Relaxed surfaces of PdGe6In14S28 (P-1)

Miller indices refer to the conventional cell with roughly a = 10.2 Å, b = 11.3 Å, c = 12.3 Å, alpha = 95.0°, beta = 116.0°, gamma = 113.0°. A slab's termination, or an adsorbate's site, needn't be the most stable one. Unless it was free, the lattice is the bulk crystal's, which may come from another functional.

A (001) slab (6 Ge, 14 In, 1 Pd and 28 S atoms), relaxed in r2SCAN with the first 19 atoms held:
49
Lattice="10.2048 0 0 -4.6281 10.3483 0 0 0 24.6067" pbc="T T F"
S 5.512 8.316 10.503
Ge 0.798 0.321 10.869
In 0.091 5.076 10.891
In 6.875 6.249 10.908
S 1.554 3.151 11.37
S 4.951 2.052 11.621
S -0.998 7.223 11.69
S 2.54 6.426 11.887
Ge 3.054 8.782 12.344
In 3.761 4.258 12.363
In 7.167 3.022 12.485
S 8.855 1.203 12.761
S 1.986 0.053 13.102
S 6.018 5.28 13.091
In 0.702 2.46 13.791
S 1.066 9.067 13.805
In 4.266 0.919 13.915
S -0.726 4.661 13.9
Pd 0.17 6.864 13.853
S 3.708 8.124 7.163
S 5.816 1.812 7.938
S -2.38 7.202 7.904
In 6 8.805 8.041
Ge 6.633 4.118 8.117
In 7.622 0.045 8.221
S -0.276 0.844 8.218
S 0.811 5.927 8.618
Ge 3.84 2.095 9.335
In 3.036 6.89 9.31
In -0.465 8.116 9.278
S -1.751 10.324 9.484
S 4.887 5.022 9.578
S 1.762 9.186 10.015
S 8.02 3.988 10.208
S 4.611 8.478 14.39
S 3.066 3.324 14.633
S 6.303 2.22 15.004
In 8.122 0.37 15.292
In -3.298 9.581 15.401
Ge 7.169 5.34 15.535
S 1.126 6.292 15.929
S 0.09 1.315 16.107
In 3.436 7.214 16.158
S -2.339 7.463 16.186
In 0.336 8.619 16.332
S 3.555 0.251 16.384
Ge 4.459 3.148 16.591
S 5.053 5.475 16.851
S 2.622 9.335 17.31

A (001) slab (6 Ge, 14 In, 1 Pd and 28 S atoms), relaxed in r2SCAN with the first 17 atoms held:
49
Lattice="10.2048 0 0 -4.6281 10.3483 0 0 0 24.7352" pbc="T T F"
In 3.761 4.258 10.878
Ge 3.054 8.782 10.859
In 7.167 3.022 10.999
S 8.855 1.203 11.276
S 1.986 0.053 11.617
S 6.018 5.28 11.606
In 0.702 2.46 12.306
S 1.066 9.067 12.32
In 4.266 0.919 12.43
S -0.726 4.661 12.415
Pd 0.17 6.864 12.368
S 2.981 3.327 13.118
S 4.526 8.448 13.129
S 6.317 2.177 13.459
In 8.006 0.358 13.736
Ge 7.49 4.946 13.876
In -3.421 9.47 13.857
S 0.662 6.343 7.201
S 4.563 5.028 7.921
S -1.745 10.188 7.948
Ge 3.469 2.227 8.15
In 2.997 6.878 8.166
S 2.274 9.302 8.432
In -0.028 8.468 8.514
S 8.004 3.983 8.718
S 5.628 8.212 8.948
In 6.557 5.974 9.239
In 0.001 5.07 9.284
Ge -3.755 10.328 9.281
S 1.627 3.141 9.751
S 4.907 2 10.1
S -1.071 7.129 10.35
S 2.445 6.414 10.61
S -2.105 7.314 14.126
S 1.41 6.599 14.385
S 0.06 1.38 14.635
S 3.341 0.239 14.984
Ge 4.094 3.4 15.454
In 3.988 7.754 15.497
In 0.339 8.658 15.451
S 4.916 5.516 15.788
S 2.54 9.745 16.018
In 0.368 5.26 16.221
S -1.934 4.426 16.304
Ge 1.498 1.152 16.585
In -2.657 6.85 16.569
S 2.084 3.54 16.787
S 5.981 8.7 16.815
S -0.322 7.385 17.535

A (011) slab (12 Ge, 28 In, 2 Pd and 56 S atoms), relaxed in r2SCAN with the first 49 atoms held:
98
Lattice="10.2048 0 0 0.7788 17.3933 0 0 0 28.1197" pbc="T T F"
In 3.099 1.837 11.238
In 9.076 6.934 11.183
In 1.986 9.399 11.232
In 5.045 11.694 11.187
In 6.093 4.322 11.283
In 7.945 14.234 11.324
In 0.87 16.833 11.302
In 9.858 2.974 11.927
In 5.655 7.857 11.907
In 8.785 10.456 11.885
In 6.875 0.362 12.027
In 2.648 5.459 11.971
In 1.481 12.995 12.023
In 4.54 15.29 11.977
S 4.192 9.678 12.694
S 7.096 12.07 12.768
S 3.318 17.303 12.913
S 5.512 2.251 12.958
S 7.91 8.301 13.029
S 1.881 3.319 13.127
S 8.268 4.602 13.092
S 4.9 5.781 13.137
S 0.967 7.061 13.109
S 9.206 0.663 13.239
S 0.795 10.704 13.16
S 3.76 13.191 13.194
S 6.797 15.662 13.176
S 10.257 14.679 13.444
Ge 3.054 1.506 14.705
Ge 6.375 3.902 14.676
Ge 9.369 6.53 14.675
Pd 0.949 16.46 14.742
Ge 1.954 8.996 14.808
Ge 4.948 11.624 14.807
Ge 8.269 14.019 14.778
S 1.066 0.847 16.04
S 2.117 14.863 16.244
S 7.563 2.335 16.289
S 0.323 4.822 16.323
S 6.423 9.745 16.346
S 5.305 17.257 16.307
S 10.356 8.465 16.375
S 3.055 10.924 16.392
S 9.442 12.207 16.356
S 3.413 7.225 16.454
S 5.811 13.274 16.525
S 8.783 15.616 16.57
S 4.227 3.456 16.715
S 7.131 5.848 16.79
S 5.042 6.515 7.456
Ge 3.094 5.905 8.351
Ge 6.656 0.704 8.737
Ge 9.668 3.281 8.689
Pd 5.993 8.13 8.722
Ge 8.733 10.844 8.694
S 6.679 10.184 9.655
S 0.799 1.588 9.972
S 7.702 2.638 10.009
S 3.873 3.998 10.033
S 6.885 6.495 10.01
S 9.954 9.01 9.95
S 4.849 0.283 10.129
S 2.723 11.508 10.085
S 5.725 13.988 10.101
S 8.796 16.475 10.082
S 10.417 4.965 10.21
S 3.229 7.343 10.288
S 9.54 12.573 10.254
S 2.249 15.02 10.515
In 1.439 12.543 17.39
In 4.477 15.192 17.364
In 2.464 5.047 17.605
In 6.802 0.192 17.721
In 9.828 2.562 17.702
In 5.805 7.754 17.709
In 8.639 10.024 17.714
In 6.469 3.693 18.13
In 3.503 1.388 18.199
In 5.236 11.14 18.233
In 8.092 13.619 18.189
In 0.999 16.089 18.156
In 2.251 8.542 18.319
In 9.325 6.126 18.39
S 9.024 0.463 19.045
S 1.744 2.879 19.058
S 0.893 10.584 19.148
S 8.054 8.09 19.238
S 3.601 12.956 19.336
S 6.465 15.336 19.264
S 3.308 16.481 19.32
S 7.421 11.587 19.443
S 10.486 13.94 19.404
S 5.634 1.648 19.476
S 8.556 4.011 19.507
S 1.452 6.471 19.472
S 4.46 9.035 19.467
Ge 4.592 14.864 20.648
Ge 1.623 12.296 20.666

A (100) slab (12 Ge, 28 In, 2 Pd and 56 S atoms), relaxed in r2SCAN with the first 45 atoms held:
98
Lattice="11.3361 0 0 -0.9732 12.3132 0 0 0 30.2085" pbc="T T F"
S 1.82 7.566 11.387
S 7.842 6.575 11.484
S 10.151 9.499 11.536
S 5.392 8.88 11.942
Ge 6.77 4.447 12.184
In 7.797 9.625 12.254
In 4.706 11.501 12.331
S 7.279 12.087 12.502
S 2.231 11.225 12.905
S 5.341 1.81 12.992
S 0.407 1.318 13.354
Ge 1.09 8.975 13.374
In 2.897 1.95 13.544
In -0.167 3.843 13.458
S 2.363 4.428 13.663
S 10.744 6.528 13.768
S 8.819 3.667 14.285
S 5.864 5.768 14.39
In 5.33 8.245 14.509
In 8.394 6.352 14.595
Ge 7.137 1.221 14.679
S 7.82 8.877 14.699
S 2.886 8.385 15.061
S 5.023 11.284 15.147
S -0.025 10.422 15.551
In 2.547 11.008 15.722
In 0.43 0.571 15.799
Ge 1.457 5.748 15.869
S 2.835 1.315 16.11
S 9.412 0.697 16.517
S 0.385 3.62 16.569
S 6.407 2.629 16.666
In 9.129 3.317 16.859
In 5.875 5.111 16.888
Ge 6.85 10.317 16.926
S 8.375 5.843 17.112
S 3.397 5.4 17.33
S 5.632 8.236 17.342
S 0.535 7.313 17.831
Pd 2.03 2.693 18.015
In 3.154 7.914 18.004
In -0.066 9.784 18.027
S 2.552 10.385 18.199
S 8.791 9.463 18.689
S -0.31 12.298 18.7
S 9.824 3.695 7.103
S 5.422 3.147 7.52
Ge 5.4 10.621 7.879
S 6.918 6.498 8.126
In 7.739 4.087 8.186
In 4.694 5.467 8.259
S 2.313 5.808 8.323
Ge 0.164 3.121 8.541
S 10.616 7.368 8.606
S 0.979 10.624 8.593
S 4.526 8.655 8.704
In 1.835 8.265 8.978
In 10.043 9.723 8.989
S 7.633 10.442 8.99
S 10.831 0.966 9.366
S 4.839 12.133 9.783
In 5.065 2.282 9.912
In 8.484 0.426 10.108
Pd 6.184 7.617 10.096
S 7.662 2.843 10.356
S 2.653 2.096 10.663
Ge 1.296 0.065 10.788
S 4.772 4.798 10.786
S -0.204 4.361 10.857
In 2.255 5.015 11.041
In 10.435 6.881 11.124
S 6.072 11.851 18.867
In 9.542 0.337 19.19
In 6.35 2.104 19.253
S 3.712 1.72 19.442
S 8.944 2.804 19.448
Ge 7.625 7.373 19.406
S 5.938 4.687 19.57
S 1.228 4.053 19.797
In 0.439 6.693 20.193
In 3.617 4.769 20.308
Ge 1.576 11.838 20.275
S 2.957 7.255 20.582
S 9.457 6.324 20.892
S 0.288 9.279 21.025
In 9.186 9.723 21.243
In 6.028 11.125 21.307
Ge 8.626 4.173 21.655
S 6.954 8.766 21.672
S 8.502 12.045 21.679
S 6.433 1.388 21.842
S 3.587 10.708 22.005
In 4.065 1.74 22.091
In 1.039 3.057 22.137
S 1.849 0.738 22.496
Ge 2.439 8.843 22.503
S 3.36 4.059 22.738
S 10.29 3.647 23.122

A (010) slab (12 Ge, 28 In, 2 Pd and 56 S atoms), relaxed in r2SCAN with the first 66 atoms held:
98
Lattice="10.2048 0 0 -4.7978 11.1053 0 0 0 35.6013" pbc="T T F"
In 2.077 5.85 11.38
Ge 2.693 1.212 11.539
In -1.699 7.512 11.562
S -0.932 9.931 11.817
S 7.947 4.975 11.856
S 4.409 5.413 12.55
S -4.563 10.716 12.56
In 5.06 8.061 12.773
Pd 5.577 3.247 12.888
In 1.295 9.537 13.003
S 6.745 1.08 13.226
S 0.714 6.882 13.216
S 3.207 1.518 13.92
S -2.917 7.668 13.958
Ge -1.744 5.281 14.236
In -2.15 10.087 14.213
In 9.076 0.644 14.396
S -0.272 3.02 14.631
S 3.47 8.747 14.653
S 6.473 3.983 14.965
S 0.102 9.694 15.357
In 5.655 0.996 15.515
Ge 1.577 7.274 15.565
In 1.986 2.65 15.829
S 2.765 5.07 16.011
S -3.831 10.766 16.057
S 7.91 0.729 16.691
In 8.785 3.153 16.965
S -0.571 5.754 16.996
Ge 4.571 9.443 17.049
In 5.045 4.569 17.089
S 4.192 2.054 17.192
S 5.73 7.103 17.444
S 0.795 2.638 18.157
S 2.333 7.686 18.409
In 1.481 5.171 18.513
Ge 1.954 0.297 18.552
S 7.096 3.986 18.606
In -2.259 6.587 18.636
S -1.385 9.011 18.91
S 5.558 10.079 19.545
S 3.76 4.671 19.59
In 4.54 7.09 19.772
Ge 4.948 2.467 20.036
In 0.87 8.744 20.086
S 6.423 0.046 20.244
S 0.052 5.757 20.636
S 3.055 0.994 20.948
S 6.797 6.72 20.971
In -2.551 9.096 21.205
Ge 8.269 4.459 21.365
In 3.878 10.759 21.388
S -0.763 2.073 21.643
S 3.318 8.222 21.681
S 5.811 2.858 22.386
S -0.22 8.66 22.376
In 5.23 0.203 22.599
Pd 0.949 6.493 22.714
In 1.465 1.679 22.828
S -3.914 10.129 23.041
S 2.117 4.327 23.051
S -1.421 4.765 23.746
S 2.66 10.914 23.784
In 8.224 2.228 24.039
Ge 3.833 8.528 24.062
In 4.448 3.891 24.222
S 0.132 3.668 7.557
S 3.826 1.827 7.69
S 6.874 4.466 8.509
In 2.274 3.495 8.622
In 5.881 2.208 8.919
Ge 1.916 8 8.883
S 3.304 5.915 9.087
In -1.054 3.756 9.708
S 0.122 6.845 9.812
S 8.01 1.432 10.022
Ge 4.614 10.604 10.234
In 5.656 5.563 10.339
S 6.274 7.966 10.437
S 4.561 2.583 10.989
S 1.24 3.454 11.035
S 2.912 8.972 11.03
S 3.613 0.768 24.571
S 5.286 6.287 24.567
S 1.964 7.157 24.612
S 0.252 1.774 25.165
In 0.869 4.177 25.263
Ge -2.887 10.242 25.367
S -1.485 8.308 25.579
S 6.403 2.895 25.789
In 7.579 5.985 25.893
S 3.221 3.825 26.514
Ge 4.609 1.74 26.718
In 0.644 7.532 26.682
In 4.251 6.245 26.979
S -0.348 5.274 27.092
S 2.699 7.913 27.911
S 6.393 6.072 28.044
